Relaxed surfaces of N9Ni26Zn8 (Amm2)

Miller indices refer to the conventional cell with roughly a = 3.7 Å, b = 3.7 Å, c = 63.7 Å. A slab's termination, or an adsorbate's site, needn't be the most stable one. Unless it was free, the lattice is the bulk crystal's, which may come from another functional.

A (001) slab (N9Ni26Zn8), relaxed in r2SCAN with the first 27 atoms held:
43
Lattice="3.7118 0 0 0 3.7355 0 0 0 43.908" pbc="T T F"
Ni 1.856 0 12.656
Zn 0 1.868 12.675
Ni 0 0 14.519
N 1.856 0 14.522
Ni 1.856 1.868 14.518
Ni 1.856 0 16.383
Zn 0 1.868 16.386
Ni 0 0 18.245
N 1.856 0 18.248
Ni 1.856 1.868 18.247
Ni 1.856 0 20.109
Zn 0 1.868 20.109
Ni 0 0 21.972
N 1.856 0 21.972
Ni 1.856 1.868 21.972
Ni 1.856 0 23.835
Zn 0 1.868 23.835
Ni 0 0 25.696
N 1.856 0 25.697
Ni 1.856 1.868 25.697
Ni 1.856 0 27.559
Zn 0 1.868 27.558
Ni 0 0 29.421
N 1.856 0 29.421
Ni 1.856 1.868 29.421
Ni 1.856 0 31.285
Zn 0 1.868 31.286
N 0 1.868 6.918
Ni 0 0 7.131
Ni 1.856 1.868 7.128
Ni 1.856 0 8.938
Zn 0 1.868 9.033
Ni 0 0 10.813
N 1.856 0 10.782
Ni 1.856 1.868 10.815
N 1.856 0 33.143
Ni 0 0 33.158
Ni 1.856 1.868 33.155
Ni 1.856 0 35.017
Zn 0 1.868 35.008
Ni 0 0 36.761
Ni 1.856 1.868 36.762
N 1.856 0 36.914
